Relaxed point defects in Hf3Ir (I-42m)

Each is one defect in a periodic cell, named by the atoms that it adds and removes. Nearby atoms may have rearranged, and its site needn't be the most stable one. Unless it was free, the lattice is the bulk crystal's, which may come from another functional.

One interstitial Be atom (BeHf48Ir16, net moment 2.3 μB), relaxed in r2SCAN with the lattice free:
65
Lattice="0.0322 0.1036 11.2686 -0.007 -10.7926 5.5368 10.6038 -0.0287 -5.6039" pbc="T T T"
Hf 9.588 -1.114 -4.404
Ir 10.582 -3.219 -2.876
Hf 8.431 -2.215 -1.485
Hf 10.579 -7.005 -0.056
Ir 8.373 -5.392 -0.072
Hf 10.61 -3.846 -0.055
Ir 5.294 -2.238 -0.024
Hf 3.738 0.008 0.038
Hf 6.9 0.001 0.021
Hf 9.63 -1.08 1.242
Hf 7.481 -3.182 1.315
Hf 8.423 -8.575 1.38
Hf 4.253 -4.383 1.403
Hf 2.139 -2.225 1.399
Hf 6.354 -6.415 1.478
Ir 7.554 -10.795 2.721
Hf 1.471 -5.444 2.659
Hf 9.067 -5.364 2.767
Hf 5.316 -1.606 2.77
Ir 7.552 0.024 2.834
Hf 5.326 -9.176 2.852
Hf 2.158 -8.56 4.122
Hf 4.298 -6.465 4.056
Hf 6.313 -4.327 4.106
Hf 3.109 -3.524 4.093
Hf 7.502 -7.555 4.212
Hf 8.432 -2.172 4.151
Hf 9.61 -9.695 4.253
Hf 0.961 -1.071 4.295
Be 3.456 -1.246 4.558
Hf 10.588 -6.93 5.547
Ir 5.336 -8.543 5.595
Ir 2.212 -5.478 5.597
Ir 8.375 -5.337 5.587
Hf 10.619 -3.772 5.557
Ir 5.238 -2.162 5.576
Hf 6.875 0.032 5.666
Hf 0.965 -9.737 6.897
Hf 2.219 -2.114 6.948
Hf 8.423 -8.54 7.014
Hf 3.144 -7.658 6.951
Hf 4.362 -4.228 7.04
Hf 7.464 -3.085 6.955
Hf 6.286 -6.424 7.09
Ir 3.06 -10.746 8.315
Hf 1.618 -5.332 8.34
Ir 0.035 -3.102 8.347
Hf 5.33 -9.211 8.443
Ir 0.016 -7.588 8.358
Ir 10.585 -7.585 8.388
Hf 9.002 -5.323 8.374
Hf 5.376 -1.456 8.464
Hf 4.3 -6.391 9.643
Hf 6.32 -4.253 9.728
Hf 2.184 -8.574 9.757
Hf 7.522 -7.517 9.822
Hf 3.137 -3.073 9.828
Hf 9.601 -9.673 9.909
Hf 0.97 -1.015 9.886
Ir 2.233 -5.32 11.142
Ir 5.397 -8.351 11.226
Hf 3.819 -10.321 11.64
Hf 0.941 -9.642 12.551
Hf 3.134 -7.466 12.578
Ir 3.088 -10.68 14.106
